Relaxed structures from a DFT study of interstitial H in amorphous In-Ga-Zn oxide (In:Ga:Zn = 2:2:1)

They can include metastable forms and reference structures, such as a clean host or a free molecule. Learned potentials proposed many of the starting structures, and made any amorphous part.

A periodic cell (Ga28HIn28O98Zn14, charge +1), relaxed in HSE06:
169
Lattice="12.8972 0 0 0 12.8972 0 0 0 12.8972" pbc="T T T"
O 9.524 2.343 0.033
Ga 6.336 5.944 0.013
Zn 5.293 9.246 0.01
Ga 8.166 3.578 0.241
O 10.193 4.929 0.201
Zn 0.996 12.329 0.32
O 9.229 7.896 0.385
O 7.207 10.288 0.533
Ga 11.403 3.547 0.606
O 2.063 0.921 0.716
In 5.652 1.393 0.807
Ga 10.615 6.684 0.833
O 11.801 10.497 0.753
O 5.007 12.297 0.871
O 0.038 4.646 1.013
Ga 10.181 11.331 0.957
Ga 4.28 4.43 1.177
O 12.174 7.524 1.287
Ga 8.219 8.997 1.432
O 1.94 8.501 1.534
O 7.465 0.79 1.663
O 4.282 2.699 1.715
O 2.826 5.393 1.73
O 5.875 5.353 1.726
Zn 0.156 9.385 1.743
In 3.378 11.272 1.699
Zn 6.932 11.844 1.739
O 4.566 9.568 1.939
O 1.318 11.204 2.02
O 10.337 12.824 1.982
In 9.277 1.703 2.205
O 11.107 2.834 2.249
O 8.245 3.726 2.2
O 9.38 10.224 2.181
Zn 2.615 1.77 2.328
Ga 1.235 4.67 2.359
H 7.38 3.579 2.615
O 10.471 6.244 2.747
O 7.192 8.448 2.837
In 2.765 7.239 2.901
O 1.356 3.031 3.083
Ga 12.052 7.141 3.153
Ga 5.836 9.62 3.274
O 12.766 0.449 3.383
O 0.806 6.141 3.431
Ga 5.927 5.666 3.521
O 12.163 9.047 3.461
O 6.455 11.334 3.544
O 3.022 12.78 3.498
Zn 9.112 5.252 3.554
Ga 1.239 12.202 3.594
Ga 11.064 12.784 3.655
Zn 10.3 9.75 3.8
In 12.394 2.518 3.965
O 4.368 6.466 4.017
O 10.368 1.486 4.332
O 7.481 6.193 4.342
O 7.345 1.351 4.373
O 6.052 4.037 4.401
O 2.315 8.445 4.509
O 10.525 11.465 4.729
O 9.667 8.286 4.849
Zn 7.41 12.305 4.949
Ga 5.92 2.326 5.016
O 5.666 8.966 5.021
In 7.663 8.213 5.103
O 0.973 11.239 5.103
O 9.012 4.145 5.21
O 11.906 4.278 5.245
In 0.418 9.221 5.174
O 4.202 1.854 5.436
O 2.353 4.513 5.387
O 12.388 7.277 5.356
In 3.912 12.689 5.507
In 0.594 5.548 5.562
O 0.594 2.03 5.708
In 8.872 2.029 5.68
Ga 3.327 9.032 5.913
Zn 2.392 2.632 5.982
In 3.745 5.834 5.95
O 4.032 10.677 5.961
In 7.193 4.938 6.169
O 7.81 10.217 6.18
Ga 10.474 4.449 6.348
Ga 5.901 10.409 6.324
O 5.929 12.356 6.345
In 10.785 7.93 6.511
O 8.705 0.14 6.572
O 6.775 2.586 6.727
O 11.801 9.88 6.708
In 10.484 11.855 6.747
O 3.89 7.623 6.941
O 1.688 9.333 6.941
O 5.277 5.068 7.042
O 7.394 7.055 6.997
O 2.547 0.019 7.102
In 0.99 11.561 7.145
Zn 12.369 1.926 7.21
O 10.19 2.838 7.304
O 10.36 6.006 7.262
O 1.512 6.113 7.455
O 12.196 12.88 7.599
Zn 5.648 7.573 7.811
In 7.091 0.434 7.946
O 2.957 2.981 8.033
In 5.082 3.239 7.974
O 5.946 9.561 8.011
O 8.147 4.729 8.056
Ga 1.571 7.882 8.103
O 9.591 8.339 8.201
Ga 8.781 6.544 8.251
In 8.206 9.987 8.314
O 10 11.095 8.573
O 12.861 2.962 8.732
O 5.267 1.225 8.774
Ga 9.018 3.292 8.763
In 1.561 4.436 8.801
O 12.735 7.977 8.806
In 11.589 9.766 8.83
In 3.225 0.759 8.899
O 0.538 11.048 9.167
O 7.159 11.651 9.212
O 8.054 1.869 9.375
Zn 5.334 10.77 9.377
O 2.634 8.533 9.474
In 12.695 0.182 9.84
O 5.51 7.355 9.757
O 3.678 11.704 9.803
O 3.176 5.65 9.855
O 5.409 3.657 9.98
O 8.43 6.617 10.116
O 1.693 0.948 10.22
O 11.021 1.375 10.184
Ga 11.764 3.241 10.215
O 10.037 4.056 10.152
O 0.066 5.044 10.191
Ga 3.756 7.362 10.361
O 8.037 9.291 10.511
In 2.155 10.407 10.461
In 6.264 1.881 10.69
In 12.617 7.145 10.672
Ga 7.028 7.732 10.685
O 11.207 9.394 10.815
Ga 4.069 4.426 10.895
Ga 9.497 5.467 11.294
In 9.43 0.866 11.406
Zn 9.641 8.465 11.413
O 5.501 10.646 11.401
O 10.786 6.804 11.503
In 7.583 11.181 11.468
O 7.409 0.366 11.572
O 2.657 3.515 11.65
O 4.505 1.008 11.655
O 0.87 9.269 11.704
O 12.787 12.077 11.673
Ga 4.361 12.063 11.84
Zn 2.512 1.595 11.898
O 1.299 6.641 11.912
Ga 12.245 10.36 11.915
O 12.338 3.059 11.961
O 3.712 8.233 11.999
In 0.967 4.599 12.082
O 7.845 5.147 12.243
O 9.584 11.748 12.16
O 4.708 5.213 12.419
O 2.796 11.243 12.419
O 6.493 7.679 12.454
O 6.551 2.877 12.606
Ga 2.01 8.11 12.686

A periodic cell (Ga28HIn28O98Zn14, charge +1), relaxed in r2SCAN:
169
Lattice="12.8972 0 0 0 12.8972 0 0 0 12.8972" pbc="T T T"
O 10.365 4.988 0.24
Zn 0.944 12.446 0.324
Ga 8.098 3.384 0.387
H 9.876 1.653 0.539
O 9.273 7.926 0.463
O 7.096 10.149 0.551
Ga 11.648 3.737 0.74
O 1.975 1.048 0.752
In 5.366 1.284 0.795
O 11.726 10.688 0.794
Ga 10.686 6.746 0.9
O 4.741 12.062 0.899
O 0.255 4.819 1.02
Ga 10.062 11.49 0.959
Ga 4.364 4.467 1.194
O 12.258 7.623 1.291
O 1.956 8.763 1.446
Ga 8.239 9.004 1.511
In 3.167 10.731 1.5
O 7.122 0.569 1.607
O 4.22 2.744 1.744
O 6.018 5.283 1.695
O 2.962 5.558 1.677
Zn 0.053 9.503 1.728
Zn 6.598 11.649 1.735
O 10.094 0.197 1.899
O 4.545 9.198 2.025
O 1.269 11.325 2.052
O 8.372 3.491 2.19
O 9.313 10.353 2.197
Zn 2.596 1.794 2.414
O 11.226 3.215 2.426
Ga 1.417 4.824 2.406
In 8.55 1.503 2.727
O 10.6 6.232 2.786
In 3.033 7.474 2.762
O 7.247 8.434 2.935
O 1.462 3.183 3.138
Zn 9.815 4.499 3.178
Ga 12.149 7.181 3.192
O 12.71 0.586 3.296
Ga 5.803 9.498 3.374
Ga 10.99 0.07 3.532
Ga 6.136 5.647 3.465
O 0.968 6.285 3.458
O 12.146 9.117 3.454
O 6.331 11.254 3.611
Ga 1.23 12.367 3.604
O 2.907 0.224 3.704
Zn 10.305 9.847 3.791
O 4.541 6.53 3.868
In 12.515 2.636 4.003
O 10.197 1.575 4.278
O 2.444 8.685 4.336
O 7.289 1.301 4.424
O 7.469 6.225 4.519
O 5.809 4.147 4.567
O 10.489 11.613 4.619
O 9.709 8.444 4.918
Zn 7.419 12.131 5.046
Ga 5.918 2.392 5.059
O 5.607 8.909 5.128
In 0.508 9.297 5.09
O 0.931 11.342 5.07
O 9.101 4.097 5.154
O 11.978 4.382 5.237
In 7.707 8.199 5.176
O 12.478 7.353 5.333
O 2.443 4.505 5.497
In 0.718 5.62 5.579
In 3.889 12.72 5.565
O 4.281 1.914 5.718
In 4.049 5.698 5.718
O 0.598 2.067 5.767
In 8.887 2.056 5.834
Ga 3.402 8.976 5.878
Zn 2.406 2.62 6.072
O 3.984 10.687 6.066
In 7.303 4.975 6.2
O 7.759 10.268 6.166
Ga 10.516 4.508 6.313
Ga 5.834 10.391 6.39
O 5.911 12.353 6.388
In 10.884 7.981 6.519
O 8.69 0.121 6.58
O 6.88 2.619 6.728
O 11.838 10.001 6.701
In 10.514 11.861 6.688
O 3.846 7.481 6.849
O 1.706 9.291 6.881
O 2.499 0.054 7.141
O 7.466 7.124 7.13
In 0.942 11.574 7.12
O 5.397 5.146 7.176
Zn 12.322 1.993 7.252
O 10.322 2.875 7.334
O 10.421 6.056 7.253
O 12.173 0.036 7.577
O 1.348 6.093 7.556
Zn 5.591 7.432 7.802
In 7.087 0.379 7.981
In 5.111 3.234 7.951
O 5.925 9.475 8.031
O 2.992 2.952 8.109
O 8.282 4.717 8.062
Ga 1.54 7.87 8.069
O 9.684 8.384 8.246
Ga 8.873 6.562 8.3
In 8.192 9.95 8.317
O 9.935 11.174 8.546
O 5.308 1.228 8.809
Ga 9.135 3.296 8.815
In 1.584 4.415 8.827
O 12.695 8.051 8.786
In 3.244 0.768 8.921
O 0.055 2.861 8.851
In 11.508 9.816 8.852
O 0.486 11.078 9.143
O 7.113 11.587 9.223
O 8.163 1.832 9.397
Zn 5.286 10.677 9.377
O 2.608 8.517 9.457
In 12.724 0.235 9.799
O 5.474 7.311 9.765
O 3.671 11.674 9.807
O 3.185 5.635 9.86
O 5.509 3.669 9.967
O 11.05 1.411 10.155
O 10.121 4.056 10.208
O 0.055 5.025 10.232
O 8.459 6.553 10.152
O 1.735 0.884 10.277
Ga 11.838 3.245 10.32
Ga 3.72 7.352 10.379
In 2.061 10.393 10.385
O 8.01 9.243 10.506
In 12.605 7.155 10.635
Ga 7.031 7.659 10.632
In 6.236 1.863 10.732
O 11.076 9.529 10.843
Ga 4.146 4.428 10.861
In 9.343 0.751 11.085
Ga 9.57 5.429 11.376
O 5.44 10.553 11.402
O 7.344 0.297 11.507
O 10.781 6.865 11.5
Zn 9.609 8.475 11.463
In 7.512 11.112 11.483
O 2.723 3.487 11.559
O 4.453 0.922 11.703
O 0.722 9.261 11.651
O 12.748 12.151 11.671
O 1.355 6.681 11.832
Ga 4.256 11.956 11.818
Zn 2.46 1.609 11.924
Ga 12.149 10.455 11.937
O 3.687 8.242 12.022
O 12.436 3.066 12.081
In 1.101 4.634 12.064
O 9.509 11.73 12.117
O 7.957 4.939 12.274
O 2.634 11.173 12.336
O 4.784 5.187 12.4
O 6.571 7.561 12.42
Ga 1.927 8.178 12.63
O 9.51 2.204 12.716
O 6.478 2.761 12.675
Ga 6.467 5.821 12.865
Zn 5.357 9.08 12.856

A periodic cell (Ga28HIn28O98Zn14, charge +1), relaxed in HSE06:
169
Lattice="12.8972 0 0 0 12.8972 0 0 0 12.8972" pbc="T T T"
O 10.41 5.027 0.219
Ga 8.101 3.364 0.37
Zn 0.934 12.447 0.352
H 9.877 1.657 0.527
O 9.275 7.932 0.456
O 7.1 10.156 0.548
O 1.965 1.054 0.744
Ga 11.671 3.768 0.748
In 5.364 1.294 0.778
O 11.753 10.712 0.789
Ga 10.653 6.753 0.945
O 4.723 12.068 0.905
O 0.303 4.801 1.014
Ga 10.081 11.5 0.957
Ga 4.364 4.477 1.202
O 12.229 7.618 1.308
O 1.96 8.75 1.444
Ga 8.248 9.02 1.505
In 3.163 10.723 1.49
O 7.099 0.578 1.603
O 4.224 2.747 1.723
O 6.018 5.284 1.703
O 2.979 5.577 1.709
Zn 0.043 9.489 1.734
Zn 6.57 11.658 1.73
O 10.088 0.198 1.905
O 4.534 9.206 2.047
O 1.288 11.325 2.07
O 8.401 3.462 2.164
O 9.346 10.346 2.181
Zn 2.6 1.791 2.406
O 11.273 3.242 2.438
Ga 1.432 4.836 2.419
In 8.525 1.489 2.726
O 10.583 6.23 2.81
In 3.061 7.493 2.767
O 7.26 8.44 2.919
O 1.49 3.196 3.15
Zn 9.824 4.472 3.189
Ga 12.141 7.174 3.201
O 12.707 0.589 3.325
Ga 5.821 9.496 3.373
Ga 10.98 0.094 3.536
Ga 6.13 5.628 3.476
O 0.927 6.263 3.479
O 12.151 9.104 3.467
O 6.349 11.244 3.603
Ga 1.224 12.361 3.623
O 2.889 0.23 3.729
Zn 10.314 9.866 3.8
O 4.536 6.506 3.881
In 12.555 2.649 4.006
O 10.154 1.582 4.257
O 7.284 1.288 4.427
O 2.419 8.63 4.364
O 7.458 6.222 4.52
O 5.855 4.114 4.555
O 10.513 11.631 4.632
O 9.697 8.464 4.923
Ga 5.919 2.375 5.073
O 5.65 8.897 5.118
In 0.495 9.286 5.106
O 0.93 11.322 5.082
Zn 7.412 12.132 5.053
O 9.095 4.091 5.163
In 7.709 8.188 5.166
O 11.983 4.367 5.274
O 12.464 7.359 5.361
O 2.431 4.545 5.522
In 0.695 5.632 5.594
In 3.88 12.716 5.569
O 4.277 1.9 5.709
In 4.034 5.725 5.737
O 0.61 2.068 5.768
In 8.88 2.055 5.831
Ga 3.37 8.98 5.893
O 4.002 10.672 5.988
Zn 2.417 2.649 6.052
In 7.293 4.971 6.19
O 7.762 10.277 6.17
Ga 10.503 4.506 6.323
Ga 5.839 10.385 6.368
O 5.899 12.346 6.389
In 10.858 7.988 6.516
O 8.695 0.134 6.591
O 6.872 2.583 6.742
O 11.834 9.991 6.712
In 10.513 11.866 6.691
O 3.866 7.497 6.847
O 1.7 9.289 6.893
O 5.386 5.103 7.142
O 7.455 7.116 7.117
In 0.923 11.578 7.121
O 2.515 0.001 7.157
O 10.403 6.064 7.241
Zn 12.331 1.994 7.254
O 10.308 2.872 7.33
O 12.172 0.033 7.58
O 1.343 6.105 7.569
Zn 5.604 7.48 7.798
In 7.082 0.381 7.97
In 5.105 3.223 7.955
O 8.283 4.709 8.034
O 5.922 9.503 8.021
O 2.992 2.957 8.106
Ga 1.518 7.879 8.087
O 9.662 8.386 8.235
Ga 8.856 6.56 8.289
In 8.191 9.965 8.304
O 9.939 11.161 8.525
O 5.299 1.217 8.807
O 0.046 2.885 8.843
Ga 9.125 3.295 8.806
In 1.587 4.416 8.814
O 12.69 8.06 8.814
In 3.243 0.755 8.914
In 11.502 9.813 8.855
O 0.488 11.08 9.141
O 7.125 11.595 9.211
O 8.161 1.835 9.396
Zn 5.3 10.701 9.382
O 2.599 8.518 9.465
In 12.732 0.225 9.807
O 5.47 7.339 9.758
O 3.664 11.67 9.819
O 3.183 5.633 9.884
O 5.487 3.641 9.967
O 8.421 6.525 10.129
O 11.063 1.394 10.168
O 10.118 4.05 10.199
O 0.078 5.018 10.225
O 1.734 0.903 10.251
Ga 11.834 3.236 10.317
Ga 3.723 7.354 10.37
In 2.058 10.396 10.385
O 8.005 9.243 10.505
In 12.598 7.111 10.621
Ga 7.032 7.656 10.625
In 6.237 1.846 10.72
O 11.065 9.588 10.842
Ga 4.148 4.422 10.873
In 9.344 0.751 11.078
Ga 9.57 5.434 11.36
O 10.752 6.878 11.407
O 5.453 10.567 11.406
O 7.356 0.288 11.478
Zn 9.624 8.494 11.452
In 7.522 11.111 11.483
O 2.731 3.494 11.588
O 4.462 0.912 11.707
O 0.733 9.276 11.655
O 12.773 12.153 11.669
O 1.316 6.685 11.849
Ga 4.257 11.951 11.825
Zn 2.461 1.608 11.914
Ga 12.169 10.463 11.934
O 3.683 8.225 12.021
O 12.425 3.091 12.077
In 1.106 4.633 12.051
O 9.501 11.748 12.129
O 7.98 4.943 12.3
O 2.646 11.156 12.337
O 4.804 5.17 12.407
O 6.567 7.546 12.408
O 6.493 2.744 12.649
Ga 1.924 8.179 12.622
O 9.508 2.194 12.702
Zn 5.366 9.074 12.837
Ga 6.48 5.814 12.876

A periodic cell (Ga28HIn28O98Zn14, charge -1), relaxed in r2SCAN:
169
Lattice="12.8972 0 0 0 12.8972 0 0 0 12.8972" pbc="T T T"
O 9.626 2.293 0.181
O 10.234 4.972 0.246
Ga 8.189 3.532 0.332
Zn 0.954 12.517 0.31
O 9.247 7.914 0.472
O 7.082 10.149 0.579
O 1.738 1.258 0.727
In 5.428 1.317 0.658
Ga 11.322 3.494 0.742
Ga 10.656 6.708 0.905
O 11.719 10.642 0.859
O 4.736 12.127 0.926
O 0.001 4.654 1.121
Ga 4.28 4.467 1.24
Ga 10.066 11.407 1.197
O 12.225 7.6 1.297
O 1.943 8.746 1.439
In 3.196 10.765 1.395
Ga 8.197 8.976 1.521
O 7.149 0.596 1.561
O 5.91 5.356 1.643
O 4.224 2.722 1.697
O 2.833 5.526 1.655
Zn 6.58 11.699 1.712
Zn 0.081 9.486 1.755
O 4.523 9.214 2.011
O 1.308 11.336 1.999
O 10.091 0.067 2.214
O 8.239 3.655 2.186
O 9.306 10.211 2.336
In 8.717 1.627 2.355
Zn 2.579 1.801 2.375
Ga 1.278 4.792 2.403
O 11.004 3.07 2.543
In 3 7.457 2.747
O 10.572 6.232 2.801
O 7.195 8.38 2.929
O 12.766 0.549 3.242
O 1.437 3.176 3.17
Zn 9.721 4.553 3.228
Ga 12.128 7.171 3.191
Ga 5.793 9.51 3.348
Ga 6.161 5.668 3.408
O 0.913 6.271 3.463
O 12.175 9.087 3.48
O 6.371 11.25 3.59
Ga 1.279 12.35 3.578
O 2.938 0.234 3.663
Ga 11.096 0.046 3.752
O 4.548 6.545 3.818
Zn 10.33 9.777 3.902
In 12.51 2.594 4.067
O 7.527 1.38 4.269
O 2.444 8.629 4.363
O 5.821 4.157 4.465
O 7.488 6.221 4.488
O 10.539 11.522 4.712
O 10.763 1.469 4.878
Ga 6.038 2.399 4.92
O 9.741 8.346 4.981
Zn 7.481 12.2 4.962
O 5.605 8.921 5.108
In 0.529 9.289 5.125
O 0.961 11.334 5.056
O 9.175 4.123 5.16
In 7.716 8.206 5.161
O 12.043 4.351 5.357
O 2.485 4.566 5.445
O 12.511 7.36 5.4
In 3.915 12.771 5.54
O 4.378 1.942 5.604
In 0.746 5.634 5.63
In 4.088 5.745 5.689
O 0.746 2.027 5.753
In 8.98 2.057 5.781
Ga 3.45 9.002 5.859
Zn 2.499 2.688 6.028
O 4.02 10.723 5.991
O 7.791 10.268 6.133
In 7.322 4.955 6.152
Ga 5.875 10.441 6.335
O 5.964 12.396 6.303
Ga 10.552 4.503 6.392
O 8.688 0.128 6.556
O 6.928 2.683 6.589
In 10.936 7.984 6.599
O 11.903 10.007 6.742
In 10.543 11.94 6.728
O 3.871 7.508 6.849
O 1.764 9.319 6.899
O 2.554 0.029 7.143
O 5.42 5.148 7.126
O 7.465 7.171 7.094
In 0.994 11.566 7.126
Zn 12.414 1.988 7.186
O 10.441 6.062 7.319
O 10.249 2.911 7.406
O 12.231 0.045 7.593
O 1.379 6.109 7.61
Zn 5.62 7.484 7.783
In 5.159 3.23 7.901
In 7.097 0.398 7.957
O 8.228 4.795 8.048
O 5.938 9.523 7.981
O 3.014 2.987 8.059
Ga 1.594 7.894 8.092
Ga 8.846 6.602 8.282
O 9.686 8.412 8.272
In 8.213 9.993 8.303
O 9.975 11.182 8.548
O 5.274 1.231 8.718
O 0.016 2.964 8.757
Ga 9.01 3.331 8.811
O 12.716 8.077 8.779
In 3.228 0.827 8.929
In 1.593 4.41 8.917
In 11.556 9.861 8.885
O 7.839 2.007 9.23
O 0.529 11.089 9.179
O 7.118 11.605 9.209
Zn 5.311 10.665 9.388
O 2.635 8.593 9.479
O 5.505 7.393 9.744
In 12.688 0.22 9.785
O 3.188 5.742 9.829
O 3.753 11.763 9.793
O 5.384 3.665 9.946
O 8.44 6.629 10.129
O 1.665 0.89 10.224
O 11.091 1.467 10.154
Ga 11.78 3.28 10.239
O 10.02 4.059 10.213
O 12.838 5.037 10.231
Ga 3.763 7.417 10.368
In 2.156 10.49 10.428
H 8.492 0.221 10.54
O 8.048 9.319 10.546
In 12.53 7.126 10.578
Ga 7.04 7.754 10.649
In 6.208 1.857 10.675
Ga 4.007 4.419 10.812
O 11.108 9.551 10.881
O 2.398 3.591 11.23
Ga 9.503 5.477 11.338
O 5.383 10.399 11.369
O 10.745 6.871 11.524
Zn 9.618 8.528 11.511
In 7.504 11.204 11.498
In 9.719 0.83 11.581
O 4.191 1.195 11.695
O 0.79 9.379 11.697
O 12.6 12.233 11.733
O 6.303 12.877 11.677
Ga 4.468 12.121 11.754
Zn 2.314 1.712 11.882
O 1.173 6.67 11.897
Ga 12.169 10.48 11.999
O 12.264 3.065 12.054
O 3.642 8.15 12.07
In 0.85 4.625 12.153
O 7.868 5.032 12.194
O 2.711 11.362 12.291
O 4.675 5.06 12.39
O 6.501 7.556 12.403
O 9.394 11.759 12.447
O 6.665 2.716 12.566
Ga 1.873 8.149 12.62
Ga 6.332 5.806 12.785
Zn 5.331 9.093 12.855

A periodic cell (Ga28HIn28O98Zn14, charge -1), relaxed in HSE06:
169
Lattice="12.8972 0 0 0 12.8972 0 0 0 12.8972" pbc="T T T"
O 9.717 2.237 0.116
O 10.244 4.97 0.145
Ga 8.258 3.442 0.232
O 9.157 7.903 0.392
In 5.392 1.34 0.609
O 7.063 10.152 0.619
Ga 11.341 3.521 0.664
O 1.62 1.031 0.818
Ga 10.575 6.728 0.766
O 11.94 11.06 0.92
O 0.02 4.736 1.044
O 4.721 12.171 0.971
O 12.103 7.74 1.142
Ga 4.241 4.49 1.244
Ga 10.074 11.418 1.229
Zn 0.309 12.66 1.157
O 1.926 8.715 1.447
In 3.172 10.833 1.366
O 7.083 0.619 1.549
Ga 8.209 8.986 1.506
O 4.157 2.726 1.635
O 5.889 5.349 1.655
O 2.839 5.59 1.728
Zn 6.529 11.72 1.716
Zn 0.11 9.556 1.777
O 8.3 3.611 2.089
O 4.514 9.249 2.05
O 10.043 0.062 2.257
In 8.647 1.598 2.331
O 9.499 10.077 2.274
O 1.392 11.223 2.275
Zn 2.55 1.799 2.358
Ga 1.249 4.846 2.375
O 11.097 3.128 2.486
O 10.517 6.256 2.661
In 3.149 7.556 2.713
Ga 12.091 7.166 2.935
O 7.253 8.403 2.942
O 12.766 0.417 3.132
O 1.402 3.203 3.092
Zn 9.74 4.539 3.152
Ga 5.845 9.52 3.347
Ga 6.161 5.625 3.421
O 0.707 6.232 3.481
O 12.211 8.988 3.486
O 6.461 11.237 3.592
Ga 11.084 0.035 3.774
O 2.93 0.319 3.796
O 4.562 6.506 3.846
Ga 1.341 12.354 3.767
In 12.509 2.645 4.029
Zn 10.37 9.73 3.953
O 7.573 1.348 4.262
O 5.923 4.074 4.413
O 2.466 8.542 4.409
O 7.484 6.204 4.489
O 10.562 11.503 4.725
O 10.814 1.495 4.827
Ga 6.083 2.349 4.938
O 9.78 8.315 5.044
Zn 7.55 12.172 4.979
O 9.194 4.108 5.103
O 5.669 8.917 5.097
In 0.576 9.266 5.121
In 7.75 8.172 5.164
O 0.887 11.317 5.157
O 12.06 4.336 5.405
O 2.447 4.596 5.439
O 0.765 1.97 5.648
In 0.712 5.673 5.624
In 3.954 12.793 5.636
O 4.418 1.954 5.66
In 4.039 5.781 5.721
In 9.021 2.051 5.754
O 12.687 7.477 5.771
Ga 3.458 9.017 5.888
O 4.069 10.724 5.909
Zn 2.496 2.703 5.992
In 7.308 4.91 6.123
O 7.836 10.26 6.138
Ga 5.92 10.433 6.301
O 6.006 12.388 6.301
Ga 10.524 4.52 6.37
O 8.751 0.125 6.54
O 6.976 2.617 6.589
In 10.957 8.016 6.69
O 3.924 7.531 6.849
O 11.899 10.061 6.832
In 10.575 11.903 6.756
O 1.807 9.366 6.941
Zn 12.445 2.014 7.114
O 5.393 5.044 7.051
O 7.438 7.143 7.078
In 0.998 11.527 7.205
O 2.563 12.884 7.201
O 10.413 6.071 7.301
O 10.259 2.91 7.352
O 12.254 0.063 7.563
O 1.45 6.132 7.603
Zn 5.641 7.551 7.791
In 7.141 0.404 7.935
In 5.139 3.174 7.884
O 2.999 2.963 8.046
O 8.244 4.749 7.986
O 5.967 9.557 7.963
Ga 1.511 7.919 8.082
Ga 8.809 6.576 8.254
O 9.653 8.402 8.304
In 8.226 10.003 8.308
O 9.977 11.189 8.584
O 5.281 1.194 8.701
O 0.059 3.021 8.674
Ga 9.046 3.294 8.78
In 1.619 4.44 8.828
O 12.661 8.096 8.804
In 3.233 0.81 8.983
In 11.557 9.909 8.966
O 7.865 1.983 9.212
O 7.164 11.631 9.196
O 0.522 11.113 9.252
Zn 5.365 10.704 9.377
O 2.545 8.531 9.521
In 12.652 0.326 9.695
O 5.436 7.412 9.736
O 3.768 11.738 9.761
O 5.329 3.581 9.943
O 3.135 5.634 9.934
O 11.052 1.613 9.963
O 10.042 4.138 10.12
O 8.337 6.591 10.078
O 1.635 0.849 10.238
Ga 11.799 3.343 10.172
O 12.887 5.048 10.189
Ga 3.7 7.349 10.38
In 2.196 10.473 10.423
In 12.455 7.087 10.548
O 8.014 9.307 10.527
In 6.266 1.821 10.641
Ga 6.987 7.75 10.636
H 8.577 0.27 10.693
Ga 3.982 4.294 10.887
O 11.16 9.558 10.966
Ga 9.436 5.482 11.261
O 5.472 10.386 11.343
O 10.658 6.889 11.447
In 10.03 0.677 11.55
O 2.448 3.487 11.509
Zn 9.593 8.588 11.474
In 7.526 11.212 11.508
O 11.996 12.462 11.546
O 4.14 1.127 11.704
Ga 4.508 12.089 11.741
O 6.302 12.868 11.652
O 0.792 9.616 11.819
O 1.086 6.763 11.875
Zn 2.221 1.527 11.985
O 12.298 3.095 11.99
Ga 12.15 10.688 11.973
In 0.89 4.666 12.1
O 3.595 8.13 12.062
O 7.864 4.988 12.179
O 2.906 11.202 12.246
O 4.686 5.039 12.403
O 6.454 7.514 12.381
O 6.685 2.679 12.519
O 9.39 11.62 12.486
Ga 1.819 8.232 12.597
Ga 6.345 5.767 12.799
Zn 5.313 9.081 12.808
